Relaxed structures: P-3m1 Er2O2Se(01-11) on Fm-3m LiBr(100)

2 cells of Er2O2Se(01-11) on 4 of LiBr(100), with [2-1-10] along [011]; the film is strained by +3.1% and +2.1% in the plane and −1.8% along its normal. The learned potential PET-MAD placed the film on the substrate, for up to three pairs of terminations. DFT then relaxed up to 6 Å on each side of the interface, with the rest of the substrate held and the rest of the film rigid, and the same atoms of each slab alone.

The interface (28 Br, 28 Er, 28 Li, 28 O and 14 Se atoms), relaxed in r2SCAN+rVV10:
126
Lattice="3.8478 0 0 0 15.3912 0 0 0 51.2" pbc="T T F"
Br 1.925 1.92 6.844
Br 1.925 5.768 6.844
Br 1.925 9.615 6.844
Br 1.925 13.463 6.844
Li 0.002 0.001 7.078
Li 0.002 3.849 7.078
Li 0.002 7.697 7.078
Li 0.002 11.545 7.078
Li 1.936 1.931 9.557
Br 0.002 3.845 9.641
Li 1.936 5.779 9.557
Br 0.002 7.692 9.641
Li 1.936 9.627 9.557
Br 0.002 11.54 9.641
Li 1.936 13.474 9.557
Br 0.002 15.388 9.641
Li 0 0 12.324
Br 1.924 1.924 12.324
Li 0 3.848 12.324
Br 1.924 5.772 12.324
Li 0 7.696 12.324
Br 1.924 9.62 12.324
Li 0 11.543 12.324
Br 1.924 13.467 12.324
Br 0 0 15.045
Li 1.924 1.924 15.045
Br 0 3.848 15.045
Li 1.924 5.772 15.045
Br 0 7.696 15.045
Li 1.924 9.62 15.045
Br 0 11.543 15.045
Li 1.924 13.467 15.045
Li 0 0 17.765
Br 1.924 1.924 17.765
Li 0 3.848 17.765
Br 1.924 5.772 17.765
Li 0 7.696 17.765
Br 1.924 9.62 17.765
Li 0 11.543 17.765
Br 1.924 13.467 17.765
Li 1.859 1.919 20.435
Li 1.782 5.801 20.416
Li 1.987 9.614 20.435
Li 2.065 13.497 20.416
Br 0.08 0.024 20.456
Br 3.634 3.843 20.525
Br 3.768 7.719 20.456
Br 0.214 11.538 20.525
Br 1.234 5.786 23.19
Br 2.614 13.482 23.19
Br 1.423 2.032 23.435
Br 2.423 9.727 23.435
Li 3.3 3.838 23.526
Li 0.546 11.533 23.526
Li 3.107 7.362 23.648
Li 0.741 15.058 23.649
O 3.002 7.311 25.542
O 0.846 15.007 25.543
Se 2.974 4.019 26.105
Er 1.065 6.371 26.127
Se 0.873 11.715 26.105
Er 2.783 14.066 26.127
Er 0.922 1.665 26.369
Er 2.925 9.361 26.369
O 2.818 0.741 27.081
O 1.029 8.436 27.081
O 1.01 5.875 28.28
O 2.838 13.571 28.28
Er 2.925 4.882 28.947
Er 0.922 12.577 28.947
Se 0.961 2.57 29.074
Se 2.886 10.266 29.074
Er 2.851 0.246 29.227
Er 0.996 7.941 29.227
O 2.92 6.96 29.898
O 0.928 14.656 29.898
O 2.885 4.421 31.145
O 0.961 12.117 31.145
Er 0.96 3.409 31.849
Er 2.884 11.104 31.849
Se 2.885 1.124 31.959
Se 0.961 8.82 31.959
Er 2.887 6.533 32.066
Er 0.963 14.228 32.066
O 0.962 5.522 32.77
O 2.886 13.217 32.77
O 0.961 2.951 34.026
O 2.885 10.646 34.026
Er 2.884 1.938 34.731
Er 0.96 9.634 34.731
Se 2.885 7.349 34.84
Se 0.961 15.044 34.84
Er 0.963 5.062 34.948
Er 2.887 12.758 34.948
O 2.886 4.051 35.652
O 0.962 11.746 35.652
O 2.885 1.48 36.908
O 0.961 9.175 36.908
Er 0.96 0.467 37.612
Er 2.884 8.163 37.612
Se 0.961 5.878 37.721
Se 2.885 13.574 37.721
Er 2.887 3.591 37.83
Er 0.963 11.287 37.83
O 0.962 2.58 38.533
O 2.886 10.276 38.533
O 0.961 0.056 39.823
O 2.885 7.752 39.823
Er 0.961 6.755 40.5
Er 2.884 14.451 40.5
Se 2.884 4.424 40.635
Se 0.96 12.12 40.635
Er 0.962 2.138 40.822
Er 2.886 9.833 40.822
O 2.886 1.123 41.531
O 0.962 8.819 41.531
O 0.961 6.224 42.643
O 2.885 13.92 42.643
Er 2.883 5.274 43.362
Er 0.959 12.969 43.362
Er 2.886 0.572 43.712
Er 0.962 8.267 43.712
Se 0.961 3.001 43.819
Se 2.885 10.697 43.819
O 2.886 7.284 44.272
O 0.963 14.98 44.272

The strained slab of P-3m1 Er2O2Se(01-11) alone (28 Er, 28 O and 14 Se atoms), relaxed in r2SCAN+rVV10:
70
Lattice="3.8478 0 0 0 15.3912 0 0 0 32" pbc="T T F"
O 2.882 7.397 6.747
O 0.959 15.093 6.747
Se 2.883 3.998 7.139
Se 0.959 11.694 7.139
Er 0.959 6.454 7.263
Er 2.882 14.15 7.263
Er 0.959 1.715 7.603
Er 2.882 9.411 7.603
O 2.883 0.781 8.292
O 0.959 8.476 8.292
O 0.959 5.887 9.399
O 2.883 13.582 9.399
Er 2.882 4.885 10.07
Er 0.959 12.581 10.07
Se 0.959 2.589 10.26
Se 2.882 10.285 10.26
Er 2.883 0.239 10.396
Er 0.959 7.935 10.397
O 2.883 6.956 11.052
O 0.959 14.651 11.052
O 2.882 4.431 12.305
O 0.958 12.126 12.305
Er 0.958 3.418 13.009
Er 2.881 11.114 13.009
Se 2.882 1.133 13.118
Se 0.958 8.829 13.118
Er 2.885 6.542 13.226
Er 0.961 14.238 13.226
O 0.96 5.531 13.93
O 2.884 13.227 13.93
O 0.958 2.96 15.186
O 2.882 10.656 15.186
Er 2.881 1.948 15.891
Er 0.958 9.643 15.891
Se 2.882 7.358 16
Se 0.958 15.054 16
Er 0.961 5.072 16.108
Er 2.885 12.767 16.108
O 2.884 4.06 16.812
O 0.96 11.756 16.812
O 2.882 1.489 18.068
O 0.958 9.185 18.068
Er 0.958 0.477 18.772
Er 2.881 8.172 18.772
Se 0.958 5.888 18.881
Se 2.882 13.583 18.881
Er 2.885 3.601 18.989
Er 0.961 11.296 18.989
O 0.96 2.589 19.693
O 2.884 10.285 19.693
O 0.959 0.066 20.983
O 2.882 7.761 20.983
Er 0.958 6.765 21.659
Er 2.882 14.46 21.659
Se 2.881 4.434 21.794
Se 0.958 12.129 21.794
Er 0.959 2.147 21.982
Er 2.883 9.843 21.982
O 2.884 1.133 22.691
O 0.96 8.829 22.691
O 0.958 6.234 23.803
O 2.882 13.929 23.803
Er 2.88 5.283 24.521
Er 0.956 12.979 24.521
Er 2.883 0.581 24.872
Er 0.959 8.277 24.872
Se 0.958 3.011 24.979
Se 2.882 10.706 24.979
O 2.884 7.293 25.431
O 0.96 14.989 25.431
